Relaxed structures from a DFT study of F on C's site at the Si core of the basal 90° Shockley partial in SiC (P63mc)

They can include metastable forms and reference structures, such as a clean host or a free molecule. Learned potentials proposed many of the starting structures, and made any amorphous part.

The defect in the dipole's cell (C447FSi448, charge -1), relaxed in r2SCAN:
896
Lattice="19.5527 -20.1928 -1.5565 17.7566 20.1928 1.5522 0 0 12.3107" pbc="T T T"
Si 8.971 -2.386 -0.185
C 8.886 -5.504 -0.063
C 17.584 -17.958 -0.019
Si 19.372 -17.34 -0.013
C 19.46 -15.447 -0.014
Si 15.952 -14.777 -0.015
Si 21.246 -14.825 -0.015
C 15.979 -12.889 -0.013
C 21.285 -12.924 -0.016
Si 14.211 -12.266 -0.014
Si 19.514 -12.287 -0.014
Si 24.853 -12.314 -0.023
C 14.205 -10.393 -0.013
C 19.519 -10.396 -0.013
C 24.861 -10.407 -0.018
Si 12.428 -9.787 -0.014
Si 17.741 -9.762 -0.013
Si 23.076 -9.768 -0.015
Si 28.43 -9.762 -0.021
C 12.408 -7.913 -0.019
C 17.715 -7.871 -0.011
C 23.058 -7.867 -0.012
C 28.435 -7.838 -0.017
Si 8.88 -7.354 -0.035
Si 14.168 -7.28 -0.012
Si 19.484 -7.243 -0.01
Si 24.837 -7.226 -0.013
Si 30.222 -7.193 -0.021
C 14.125 -5.403 -0.008
C 19.427 -5.354 -0.007
C 24.79 -5.339 -0.011
C 30.242 -5.274 -0.026
Si 10.64 -4.886 -0.019
Si 5.404 -4.814 -0.022
Si 15.87 -4.747 -0.005
Si 21.193 -4.713 -0.008
Si 26.575 -4.692 -0.021
Si 32.062 -4.672 -0.019
C 10.65 -3.055 -0.008
C 5.487 -2.928 -0.02
C 15.77 -2.856 0.004
C 21.077 -2.819 -0.006
C 26.459 -2.844 -0.046
C 32.144 -2.768 -0.027
Si 13.987 -2.253 0.005
Si 3.786 -2.24 0.008
Si 19.265 -2.202 0
Si 24.636 -2.158 -0.008
Si 30.344 -2.072 -0.04
C 13.786 -0.365 0.03
C 19.062 -0.316 0.009
C 24.33 -0.274 0.005
C 36.007 -0.299 -0.007
C 4.054 -0.347 0.069
Si 5.931 0.242 0.12
Si 11.992 0.229 0.072
Si 27.486 0.247 0.509
Si 9.406 0.204 1.202
C 8.069 -3.029 1.362
Si 27.47 -2.076 1.375
Si 29.826 0.544 1.394
C 8.97 2.095 1.412
C 20.234 -17.979 1.529
C 22.123 -15.468 1.526
C 16.814 -15.422 1.523
Si 23.922 -14.854 1.519
Si 18.59 -14.805 1.524
C 13.33 -12.871 1.527
C 18.627 -12.909 1.525
C 23.954 -12.944 1.518
Si 16.862 -12.272 1.525
Si 22.178 -12.3 1.523
C 11.549 -10.406 1.526
C 16.86 -10.391 1.526
C 22.186 -10.403 1.526
C 27.537 -10.413 1.517
Si 9.771 -9.808 1.524
Si 15.084 -9.771 1.526
Si 20.405 -9.764 1.526
Si 25.757 -9.76 1.521
C 9.762 -7.942 1.511
C 15.059 -7.888 1.526
C 20.382 -7.867 1.529
C 25.752 -7.845 1.525
Si 11.526 -7.324 1.526
Si 16.82 -7.254 1.529
Si 22.158 -7.234 1.527
Si 27.538 -7.188 1.525
C 6.253 -5.458 1.514
C 11.505 -5.462 1.529
C 16.767 -5.369 1.533
C 22.104 -5.342 1.531
C 27.529 -5.276 1.522
Si 8.025 -4.878 1.456
Si 13.238 -4.785 1.53
Si 18.522 -4.727 1.534
Si 23.88 -4.694 1.529
Si 29.341 -4.608 1.513
C 2.884 -2.872 1.539
C 13.164 -2.894 1.543
C 18.408 -2.834 1.539
C 23.763 -2.798 1.531
C 29.376 -2.691 1.495
Si 6.369 -2.36 1.525
Si 11.394 -2.31 1.527
Si 16.609 -2.216 1.545
Si 21.94 -2.186 1.536
Si 33.091 -2.157 1.518
C 1.343 -0.317 1.547
C 21.714 -0.301 1.543
C 33.345 -0.266 1.498
Si 19.913 0.323 1.547
Si 35.149 0.343 1.522
Si 25.241 0.484 1.476
C 3.356 2.192 1.548
C 19.738 2.217 1.549
C 30.122 2.391 1.529
Si 5.184 2.795 1.542
Si 10.755 2.758 1.515
Si 16.16 2.821 1.549
Si 21.488 2.855 1.549
Si 31.879 2.935 1.528
C 5.251 4.694 1.533
C 10.691 4.66 1.53
C 16.072 4.713 1.545
C 31.942 4.815 1.537
Si 7.058 5.306 1.506
Si 12.472 5.317 1.539
Si 17.843 5.354 1.546
Si 28.434 5.457 1.545
C 7.078 7.226 1.523
C 12.445 7.228 1.539
C 17.799 7.25 1.545
C 28.429 7.325 1.543
Si 10.655 7.856 1.535
Si 16.014 7.872 1.543
Si 21.346 7.881 1.547
Si 26.655 7.911 1.549
C 10.656 9.772 1.537
C 16.005 9.767 1.542
C 21.329 9.761 1.543
C 26.643 9.775 1.539
Si 14.226 10.408 1.541
Si 19.558 10.394 1.543
Si 24.867 10.379 1.541
C 24.863 12.249 1.535
C 14.245 12.315 1.543
C 19.569 12.286 1.542
Si 16.034 12.934 1.543
Si 21.344 12.896 1.541
C 16.087 14.828 1.545
C 21.385 14.779 1.541
Si 17.883 15.452 1.546
Si 16.245 17.999 1.548
C 11.155 -0.42 1.593
C 16.395 -0.331 1.563
Si 3.15 0.301 1.565
Si 14.574 0.286 1.585
C 14.386 2.179 1.552
C 24.963 2.339 1.564
Si 26.719 2.919 1.578
C 21.405 4.743 1.551
C 26.689 4.808 1.582
Si 23.16 5.391 1.556
C 23.123 7.274 1.55
C 17.997 17.348 1.552
C 6.744 -0.524 1.756
C 8.276 -0.528 2.47
Si 8.805 -2.358 2.905
F 28.106 -0.637 2.9
Si 8.879 -7.341 3.045
C 8.875 -5.48 3.019
Si 10.614 -4.831 3.05
C 26.522 -2.694 3.032
Si 24.67 -2.136 3.048
Si 30.332 -2.06 3.036
C 24.427 -0.249 3.042
C 30.701 -0.176 2.967
Si 32.499 0.388 3.02
Si 7.944 2.718 2.97
C 7.957 4.64 3.024
C 17.577 -17.958 3.059
Si 19.368 -17.34 3.064
C 19.457 -15.447 3.064
Si 15.961 -14.768 3.064
Si 21.244 -14.824 3.063
C 15.983 -12.885 3.065
C 21.283 -12.923 3.062
Si 14.211 -12.27 3.067
Si 19.513 -12.287 3.064
Si 24.855 -12.315 3.055
C 14.207 -10.398 3.066
C 19.518 -10.396 3.066
C 24.864 -10.406 3.06
Si 12.431 -9.792 3.064
Si 17.741 -9.763 3.066
Si 23.081 -9.762 3.063
Si 28.429 -9.758 3.058
C 12.415 -7.923 3.059
C 17.715 -7.872 3.068
C 23.067 -7.854 3.066
C 28.434 -7.832 3.064
Si 14.17 -7.28 3.063
Si 19.484 -7.242 3.068
Si 24.85 -7.206 3.063
Si 30.22 -7.188 3.063
C 14.128 -5.403 3.065
C 19.427 -5.354 3.072
C 24.814 -5.305 3.065
C 30.236 -5.266 3.064
Si 5.405 -4.82 3.063
Si 15.87 -4.744 3.072
Si 21.193 -4.712 3.071
Si 32.057 -4.669 3.061
Si 26.596 -4.613 3.051
C 5.492 -2.942 3.071
C 10.572 -2.936 3.057
C 15.767 -2.851 3.081
C 21.075 -2.82 3.076
C 32.133 -2.766 3.061
Si 3.781 -2.249 3.078
Si 13.978 -2.246 3.087
Si 19.264 -2.201 3.078
C 3.972 -0.351 3.107
C 13.701 -0.364 3.142
C 19.054 -0.316 3.079
C 35.996 -0.297 3.068
Si 5.765 0.239 3.144
Si 0.499 0.322 3.088
Si 17.255 0.311 3.09
Si 22.58 0.349 3.063
C 6.071 2.129 3.065
C 11.665 2.121 3.086
C 17.077 2.204 3.085
C 22.373 2.239 3.089
C 32.713 2.279 3.065
Si 2.489 2.829 3.089
Si 13.457 2.783 3.091
Si 18.836 2.84 3.084
Si 24.1 2.907 3.1
Si 34.488 2.879 3.069
Si 29.312 3.011 3.088
C 13.38 4.682 3.081
C 18.747 4.728 3.085
C 24.044 4.785 3.102
C 29.309 4.862 3.087
Si 9.761 5.279 3.063
Si 15.161 5.336 3.084
Si 20.509 5.368 3.087
Si 25.797 5.426 3.1
Si 31.081 5.449 3.079
C 9.759 7.207 3.072
C 15.123 7.24 3.082
C 20.466 7.259 3.085
C 25.775 7.3 3.09
Si 7.978 7.862 3.066
Si 13.333 7.864 3.08
Si 18.686 7.877 3.083
Si 23.999 7.895 3.087
Si 29.312 7.922 3.081
C 13.329 9.771 3.08
C 18.671 9.765 3.082
C 23.984 9.765 3.081
Si 11.549 10.426 3.076
Si 16.897 10.401 3.081
Si 22.212 10.386 3.081
C 16.915 12.3 3.081
C 22.215 12.267 3.079
C 11.561 12.351 3.078
Si 18.695 12.919 3.081
Si 23.988 12.866 3.073
Si 13.356 12.964 3.079
C 18.748 14.809 3.083
C 13.396 14.866 3.079
Si 20.533 15.426 3.082
Si 15.206 15.477 3.081
C 15.311 17.375 3.083
Si 18.905 17.98 3.091
Si 11.822 0.221 3.188
C 27.57 2.324 3.181
Si 27.921 0.655 3.892
Si 8.339 0.213 4.292
C 8.055 -3.008 4.495
C 8.798 2.08 4.501
C 20.233 -17.978 4.602
Si 22.039 -17.361 4.607
C 22.122 -15.466 4.6
C 16.812 -15.427 4.604
Si 23.921 -14.852 4.594
Si 18.589 -14.807 4.605
C 13.325 -12.88 4.606
C 18.626 -12.91 4.604
C 23.954 -12.942 4.594
Si 16.86 -12.275 4.606
Si 22.179 -12.297 4.6
C 11.549 -10.406 4.603
C 16.859 -10.392 4.606
C 22.188 -10.399 4.602
C 27.537 -10.413 4.593
Si 9.772 -9.809 4.599
Si 15.084 -9.77 4.604
Si 20.407 -9.762 4.604
Si 25.758 -9.756 4.598
C 9.763 -7.944 4.584
C 15.059 -7.886 4.604
C 20.387 -7.862 4.606
C 25.754 -7.835 4.603
Si 11.525 -7.321 4.589
Si 16.82 -7.253 4.607
Si 22.164 -7.226 4.605
Si 27.537 -7.174 4.601
C 6.253 -5.464 4.596
C 11.503 -5.456 4.582
C 16.766 -5.369 4.61
C 22.115 -5.331 4.609
C 27.521 -5.243 4.607
Si 8.017 -4.869 4.556
Si 13.244 -4.796 4.604
Si 18.522 -4.725 4.612
Si 23.894 -4.675 4.605
Si 29.323 -4.589 4.599
C 2.886 -2.866 4.618
C 13.179 -2.916 4.615
C 18.408 -2.833 4.617
C 23.794 -2.774 4.608
C 29.316 -2.622 4.602
Si 11.413 -2.363 4.627
Si 6.373 -2.3 4.607
Si 16.611 -2.216 4.62
Si 21.947 -2.177 4.611
Si 33.099 -2.16 4.59
Si 27.349 -2.067 4.648
C 1.358 -0.317 4.635
C 16.409 -0.33 4.628
C 21.699 -0.296 4.594
C 33.329 -0.266 4.58
Si 14.6 0.288 4.643
Si 19.901 0.325 4.61
Si 35.141 0.344 4.601
Si 30.046 0.59 4.556
C 3.37 2.187 4.631
C 14.402 2.181 4.625
C 19.729 2.218 4.622
C 30.181 2.437 4.635
Si 10.686 2.685 4.598
Si 5.204 2.78 4.625
Si 16.168 2.825 4.624
Si 21.476 2.859 4.623
Si 31.92 2.966 4.617
C 10.658 4.62 4.609
C 5.258 4.684 4.613
C 16.076 4.714 4.622
C 21.401 4.746 4.626
C 31.957 4.833 4.619
Si 7.065 5.293 4.585
Si 12.455 5.298 4.616
Si 17.846 5.355 4.623
Si 23.151 5.406 4.628
Si 28.434 5.452 4.633
C 7.081 7.219 4.601
C 12.437 7.217 4.616
C 17.801 7.251 4.622
C 23.119 7.284 4.625
C 28.429 7.32 4.624
Si 10.653 7.857 4.611
Si 16.015 7.872 4.62
Si 21.343 7.885 4.624
Si 26.653 7.91 4.626
C 10.655 9.774 4.613
C 16.005 9.768 4.619
C 21.327 9.764 4.621
C 26.643 9.773 4.616
Si 14.227 10.411 4.616
Si 19.556 10.395 4.62
Si 24.868 10.381 4.618
C 14.245 12.318 4.616
C 19.568 12.286 4.62
C 24.864 12.253 4.612
Si 16.034 12.936 4.618
Si 21.343 12.896 4.619
C 16.086 14.831 4.619
C 21.384 14.777 4.619
Si 17.882 15.454 4.622
C 17.994 17.352 4.627
Si 16.24 18.001 4.622
C 6.593 -0.404 4.686
Si 3.177 0.297 4.663
Si 25.101 0.383 4.654
C 24.964 2.285 4.651
Si 26.671 2.977 4.694
C 26.672 4.832 4.653
C 11.025 -0.533 4.837
C 26.829 -0.24 4.984
C 9.482 -0.555 5.513
Si 8.971 -2.386 5.97
C 17.59 -17.961 6.138
Si 19.377 -17.341 6.143
C 19.461 -15.448 6.142
Si 15.944 -14.789 6.142
Si 21.247 -14.825 6.141
C 15.973 -12.899 6.142
C 21.285 -12.923 6.14
Si 14.208 -12.269 6.143
Si 19.514 -12.287 6.141
Si 24.853 -12.312 6.132
C 14.204 -10.395 6.142
C 19.519 -10.395 6.142
C 24.863 -10.403 6.137
Si 12.428 -9.786 6.141
Si 17.742 -9.762 6.143
Si 23.081 -9.759 6.14
Si 28.43 -9.76 6.132
C 12.409 -7.912 6.136
C 17.716 -7.87 6.145
C 23.069 -7.85 6.144
C 28.437 -7.834 6.135
Si 8.88 -7.354 6.12
Si 14.168 -7.279 6.143
Si 19.486 -7.24 6.146
Si 24.852 -7.203 6.143
Si 30.227 -7.201 6.128
C 8.886 -5.505 6.092
C 14.125 -5.402 6.147
C 19.429 -5.351 6.149
C 24.818 -5.296 6.149
C 30.252 -5.287 6.122
Si 10.64 -4.886 6.136
Si 5.404 -4.814 6.133
Si 21.195 -4.708 6.148
Si 32.071 -4.683 6.134
C 10.65 -3.055 6.147
C 5.487 -2.928 6.135
C 32.158 -2.78 6.129
Si 30.369 -2.106 6.116
C 36.002 -0.299 6.136
C 30.692 -0.215 6.109
Si 32.518 0.377 6.132
C 11.693 2.122 6.142
Si 7.955 2.722 6.089
C 7.961 4.643 6.123
Si 9.761 5.283 6.143
C 9.76 7.21 6.149
Si 7.978 7.863 6.142
Si 15.87 -4.746 6.15
Si 26.608 -4.626 6.173
C 15.771 -2.854 6.159
C 21.078 -2.813 6.151
C 26.548 -2.706 6.23
Si 13.987 -2.252 6.16
Si 3.785 -2.239 6.163
Si 19.264 -2.198 6.156
Si 24.635 -2.123 6.177
C 13.787 -0.364 6.185
C 4.053 -0.347 6.223
C 19.059 -0.312 6.162
C 24.221 -0.261 6.153
Si 11.993 0.23 6.227
Si 0.493 0.323 6.159
Si 17.247 0.311 6.171
Si 22.485 0.346 6.154
C 6.101 2.138 6.181
C 17.074 2.204 6.167
C 22.348 2.243 6.164
C 27.52 2.347 6.246
C 32.715 2.267 6.155
Si 13.47 2.796 6.155
Si 18.834 2.838 6.165
Si 24.068 2.933 6.17
Si 34.491 2.874 6.156
Si 29.277 2.96 6.187
C 13.386 4.689 6.156
C 18.747 4.727 6.164
C 24.032 4.802 6.166
C 29.298 4.832 6.173
Si 15.165 5.339 6.159
Si 20.509 5.368 6.166
Si 25.787 5.439 6.187
Si 31.069 5.434 6.16
C 15.125 7.242 6.158
C 20.466 7.259 6.163
C 25.772 7.308 6.168
Si 13.335 7.863 6.154
Si 18.686 7.876 6.162
Si 23.996 7.897 6.165
Si 29.311 7.924 6.16
C 13.331 9.769 6.154
C 18.671 9.765 6.159
C 23.983 9.766 6.158
Si 11.551 10.422 6.151
Si 16.897 10.401 6.158
Si 22.21 10.387 6.159
C 11.566 12.34 6.15
C 16.914 12.3 6.157
C 22.214 12.267 6.157
Si 18.695 12.919 6.158
Si 23.988 12.863 6.152
Si 13.359 12.96 6.153
C 18.747 14.81 6.159
C 13.402 14.861 6.151
Si 20.533 15.429 6.16
Si 15.209 15.475 6.156
C 15.316 17.375 6.158
Si 18.906 17.981 6.169
Si 5.931 0.242 6.275
Si 27.134 0.536 6.65
Si 9.406 0.204 7.357
C 8.068 -3.029 7.517
Si 8.025 -4.878 7.612
Si 25.053 0.536 7.625
C 8.97 2.095 7.567
C 20.239 -17.98 7.684
C 22.124 -15.468 7.681
C 16.813 -15.426 7.679
Si 23.922 -14.853 7.674
Si 18.589 -14.806 7.679
C 13.328 -12.874 7.681
C 18.626 -12.91 7.679
C 23.954 -12.943 7.673
Si 16.859 -12.276 7.679
Si 22.179 -12.297 7.677
C 11.549 -10.404 7.681
C 16.859 -10.393 7.68
C 22.188 -10.398 7.679
C 27.538 -10.414 7.671
Si 9.771 -9.808 7.68
Si 15.084 -9.771 7.681
Si 20.407 -9.762 7.681
Si 25.758 -9.758 7.676
C 9.761 -7.942 7.667
C 15.06 -7.888 7.68
C 20.386 -7.864 7.684
C 25.757 -7.839 7.68
Si 11.526 -7.324 7.681
Si 16.82 -7.253 7.684
Si 22.162 -7.229 7.683
Si 27.545 -7.193 7.68
C 6.252 -5.457 7.67
C 11.505 -5.462 7.685
C 16.766 -5.369 7.688
C 22.11 -5.335 7.687
C 27.551 -5.279 7.686
Si 13.238 -4.785 7.685
Si 18.521 -4.725 7.689
Si 23.884 -4.681 7.688
Si 29.378 -4.657 7.676
C 2.883 -2.872 7.693
C 13.165 -2.894 7.698
C 18.407 -2.832 7.694
C 23.763 -2.788 7.696
C 29.452 -2.761 7.676
Si 6.369 -2.36 7.68
Si 11.394 -2.31 7.682
Si 16.608 -2.215 7.7
Si 21.933 -2.178 7.697
Si 33.112 -2.169 7.675
Si 27.654 -2.104 7.747
C 11.155 -0.42 7.748
C 1.342 -0.317 7.699
C 16.396 -0.329 7.72
C 21.689 -0.295 7.71
C 33.378 -0.277 7.655
Si 3.15 0.301 7.718
Si 14.575 0.286 7.742
Si 19.898 0.326 7.71
Si 35.169 0.339 7.676
Si 29.937 0.398 7.688
C 3.356 2.192 7.702
C 14.387 2.179 7.708
C 19.73 2.219 7.706
C 30.095 2.295 7.714
C 24.906 2.396 7.725
Si 5.184 2.795 7.697
Si 10.756 2.758 7.67
Si 16.161 2.822 7.705
Si 21.478 2.86 7.709
Si 31.867 2.9 7.697
C 5.252 4.694 7.688
C 10.691 4.66 7.685
C 16.073 4.713 7.7
C 21.402 4.746 7.708
C 26.669 4.849 7.735
C 31.927 4.788 7.696
Si 7.058 5.306 7.661
Si 12.473 5.317 7.694
Si 17.845 5.354 7.702
Si 23.153 5.399 7.716
Si 28.428 5.464 7.707
C 7.078 7.227 7.678
C 12.445 7.228 7.694
C 17.8 7.25 7.7
C 23.121 7.28 7.706
C 28.427 7.329 7.698
Si 10.655 7.856 7.689
Si 16.015 7.871 7.698
Si 21.344 7.883 7.703
Si 26.651 7.915 7.706
C 10.657 9.774 7.691
C 16.005 9.767 7.697
C 21.328 9.763 7.699
C 26.642 9.777 7.694
Si 14.226 10.407 7.694
Si 19.557 10.395 7.698
Si 24.866 10.38 7.696
C 24.863 12.249 7.69
C 14.245 12.315 7.693
C 19.568 12.287 7.697
Si 16.033 12.934 7.695
Si 21.343 12.897 7.696
C 16.087 14.829 7.695
C 21.385 14.78 7.696
Si 17.883 15.452 7.699
C 17.996 17.349 7.704
Si 16.243 17.999 7.697
Si 26.664 2.991 7.778
C 6.744 -0.524 7.912
C 28.178 -0.253 7.926
C 8.276 -0.528 8.625
Si 8.805 -2.358 9.06
Si 7.944 2.718 9.125
C 17.585 -17.959 9.215
Si 19.372 -17.339 9.22
C 19.458 -15.446 9.218
Si 15.957 -14.773 9.218
Si 21.245 -14.824 9.218
C 15.982 -12.888 9.22
C 21.283 -12.923 9.216
Si 14.212 -12.268 9.22
Si 19.513 -12.287 9.218
Si 24.855 -12.316 9.209
C 14.207 -10.396 9.22
C 19.518 -10.396 9.219
C 24.864 -10.407 9.214
Si 12.431 -9.791 9.219
Si 17.74 -9.764 9.22
Si 23.081 -9.762 9.218
Si 28.432 -9.766 9.211
C 12.415 -7.923 9.215
C 17.714 -7.872 9.222
C 23.069 -7.853 9.221
C 28.44 -7.846 9.215
Si 8.879 -7.341 9.201
Si 14.17 -7.28 9.218
Si 19.483 -7.242 9.223
Si 24.853 -7.208 9.22
Si 30.229 -7.205 9.222
C 8.874 -5.48 9.175
C 14.128 -5.403 9.22
C 19.425 -5.354 9.226
C 24.821 -5.302 9.22
C 30.256 -5.29 9.228
Si 5.404 -4.82 9.219
Si 10.614 -4.831 9.205
Si 15.87 -4.744 9.227
Si 21.19 -4.712 9.226
Si 32.079 -4.691 9.221
Si 26.613 -4.634 9.214
C 5.492 -2.942 9.226
C 10.572 -2.936 9.212
C 15.767 -2.851 9.236
C 21.068 -2.819 9.231
C 32.177 -2.797 9.225
C 26.559 -2.707 9.198
Si 3.78 -2.249 9.233
Si 13.978 -2.246 9.243
Si 19.26 -2.201 9.235
Si 24.673 -2.128 9.204
Si 30.401 -2.108 9.219
C 19.054 -0.315 9.245
C 36.01 -0.3 9.225
C 24.405 -0.244 9.208
C 30.833 -0.244 9.167
Si 0.506 0.321 9.244
Si 22.565 0.352 9.234
Si 32.573 0.366 9.204
C 6.07 2.129 9.22
C 11.666 2.121 9.242
C 17.077 2.205 9.244
C 32.723 2.263 9.226
Si 2.491 2.829 9.245
Si 13.458 2.783 9.246
Si 18.836 2.84 9.244
Si 34.494 2.875 9.227
Si 29.282 3.003 9.248
C 7.957 4.64 9.179
C 13.381 4.682 9.236
C 18.747 4.728 9.243
C 29.305 4.859 9.236
Si 9.761 5.28 9.218
Si 15.162 5.336 9.239
Si 20.509 5.369 9.247
Si 31.074 5.443 9.235
C 9.76 7.208 9.227
C 15.124 7.24 9.237
C 20.466 7.259 9.242
C 25.771 7.311 9.248
Si 7.978 7.861 9.22
Si 13.335 7.863 9.235
Si 18.686 7.877 9.239
Si 23.996 7.899 9.246
Si 29.311 7.925 9.237
C 13.331 9.77 9.234
C 18.671 9.765 9.237
C 23.982 9.768 9.237
Si 11.551 10.422 9.231
Si 16.897 10.401 9.236
Si 22.21 10.387 9.237
C 11.564 12.344 9.231
C 16.914 12.3 9.235
C 22.213 12.269 9.234
Si 18.695 12.919 9.236
Si 23.987 12.866 9.229
Si 13.36 12.956 9.232
C 18.747 14.809 9.237
C 13.405 14.855 9.232
Si 20.533 15.426 9.237
Si 15.214 15.471 9.236
C 15.324 17.368 9.237
Si 18.904 17.98 9.245
C 3.97 -0.351 9.262
C 13.701 -0.364 9.298
Si 5.764 0.239 9.299
Si 11.822 0.221 9.343
Si 17.255 0.311 9.251
C 22.362 2.242 9.252
C 27.539 2.368 9.308
Si 24.082 2.926 9.281
C 24.035 4.8 9.267
Si 25.788 5.441 9.273
Si 27.895 0.55 9.635
Si 8.338 0.213 10.447
Si 29.995 0.562 10.622
Si 23.921 -14.852 10.749
C 23.954 -12.943 10.748
C 27.538 -10.416 10.749
C 9.763 -7.944 10.739
Si 11.525 -7.321 10.745
C 11.503 -5.456 10.738
C 27.531 -5.284 10.75
Si 8.017 -4.869 10.711
C 8.054 -3.007 10.651
C 23.779 -2.783 10.746
C 29.322 -2.634 10.743
C 8.798 2.08 10.656
Si 7.066 5.293 10.741
C 20.234 -17.978 10.759
Si 22.039 -17.361 10.763
C 22.122 -15.466 10.755
C 16.814 -15.425 10.757
Si 18.59 -14.806 10.758
C 13.329 -12.872 10.759
C 18.627 -12.91 10.758
Si 16.861 -12.273 10.759
Si 22.178 -12.3 10.754
C 11.549 -10.406 10.759
C 16.86 -10.391 10.759
C 22.187 -10.402 10.755
Si 9.772 -9.809 10.755
Si 15.084 -9.769 10.759
Si 20.406 -9.764 10.758
Si 25.757 -9.762 10.753
C 15.058 -7.886 10.759
C 20.384 -7.865 10.76
C 25.753 -7.846 10.757
Si 16.82 -7.254 10.761
Si 22.161 -7.232 10.761
Si 27.542 -7.196 10.751
C 6.253 -5.464 10.751
C 16.765 -5.369 10.765
C 22.109 -5.337 10.762
Si 13.244 -4.796 10.759
Si 18.52 -4.727 10.767
Si 23.888 -4.686 10.759
Si 29.326 -4.605 10.752
C 2.887 -2.866 10.774
C 13.179 -2.916 10.77
C 18.406 -2.835 10.773
Si 11.412 -2.363 10.782
Si 6.373 -2.3 10.763
Si 16.61 -2.217 10.776
Si 21.944 -2.182 10.762
Si 33.118 -2.165 10.759
Si 27.35 -2.095 10.798
C 6.592 -0.404 10.841
C 1.359 -0.317 10.794
C 16.408 -0.33 10.786
C 21.719 -0.299 10.77
C 33.376 -0.274 10.753
Si 3.178 0.296 10.82
Si 14.599 0.288 10.799
Si 19.912 0.324 10.777
Si 35.164 0.341 10.766
Si 25.183 0.377 10.799
C 3.371 2.187 10.787
C 14.402 2.181 10.781
C 19.733 2.217 10.784
C 24.98 2.276 10.799
C 30.16 2.415 10.766
Si 10.686 2.685 10.754
Si 5.204 2.78 10.781
Si 16.168 2.824 10.781
Si 21.481 2.856 10.79
Si 31.903 2.951 10.766
C 10.658 4.619 10.764
C 5.259 4.684 10.768
C 16.076 4.714 10.778
C 21.403 4.745 10.787
C 26.672 4.829 10.804
C 31.951 4.824 10.77
Si 12.456 5.297 10.771
Si 17.846 5.355 10.78
Si 23.153 5.406 10.797
Si 28.427 5.458 10.783
C 7.081 7.218 10.756
C 12.438 7.216 10.772
C 17.801 7.251 10.778
C 23.119 7.284 10.786
C 28.427 7.327 10.775
Si 10.654 7.855 10.767
Si 16.016 7.872 10.776
Si 21.344 7.885 10.782
Si 26.652 7.911 10.784
C 10.658 9.771 10.769
C 16.006 9.767 10.774
C 21.327 9.764 10.777
C 26.642 9.774 10.773
Si 14.227 10.409 10.773
Si 19.556 10.395 10.776
Si 24.867 10.382 10.774
C 14.246 12.315 10.773
C 19.567 12.286 10.775
C 24.864 12.254 10.767
Si 16.034 12.934 10.775
Si 21.343 12.896 10.774
C 16.088 14.828 10.776
C 21.384 14.778 10.775
Si 17.885 15.452 10.778
C 18 17.35 10.784
Si 16.248 17.997 10.78
Si 26.701 2.949 10.859
C 11.025 -0.533 10.993
C 26.926 -0.266 10.967
C 9.482 -0.555 11.668
C 30.683 -0.188 12.206
Si 7.955 2.722 12.244
Si 0.495 0.323 12.32
Si 17.249 0.31 12.328
Si 22.555 0.339 12.318
Si 32.501 0.384 12.268
C 6.101 2.138 12.337
C 11.692 2.122 12.297
C 17.075 2.203 12.323
C 22.374 2.235 12.324
C 32.715 2.273 12.301
Si 13.469 2.795 12.31
Si 18.836 2.837 12.322
Si 24.105 2.905 12.33
Si 34.489 2.876 12.306
Si 29.263 2.989 12.308
C 7.96 4.643 12.279
C 13.385 4.689 12.312
C 18.747 4.727 12.32
C 24.044 4.785 12.327
C 29.306 4.858 12.313
Si 9.762 5.283 12.298
Si 15.164 5.339 12.314
Si 20.509 5.367 12.323
Si 25.802 5.421 12.344
Si 31.073 5.444 12.31
C 9.761 7.209 12.305
C 15.125 7.241 12.314
C 20.465 7.258 12.32
C 25.776 7.298 12.328
Si 7.978 7.861 12.298
Si 13.335 7.862 12.31
Si 18.686 7.876 12.318
Si 24.001 7.894 12.323
Si 29.312 7.923 12.314
C 13.332 9.768 12.31
C 18.671 9.764 12.315
C 23.984 9.765 12.314
Si 11.552 10.419 12.31
Si 16.897 10.401 12.314
Si 22.212 10.385 12.315
C 11.568 12.337 12.314
C 16.914 12.3 12.314
C 22.214 12.267 12.312
Si 18.695 12.919 12.315
Si 23.988 12.863 12.308
Si 13.361 12.956 12.315
C 18.748 14.809 12.316
C 13.407 14.854 12.317
Si 20.533 15.429 12.316
Si 15.214 15.471 12.316
C 15.328 17.368 12.319
Si 18.907 17.98 12.327
C 27.557 2.324 12.365
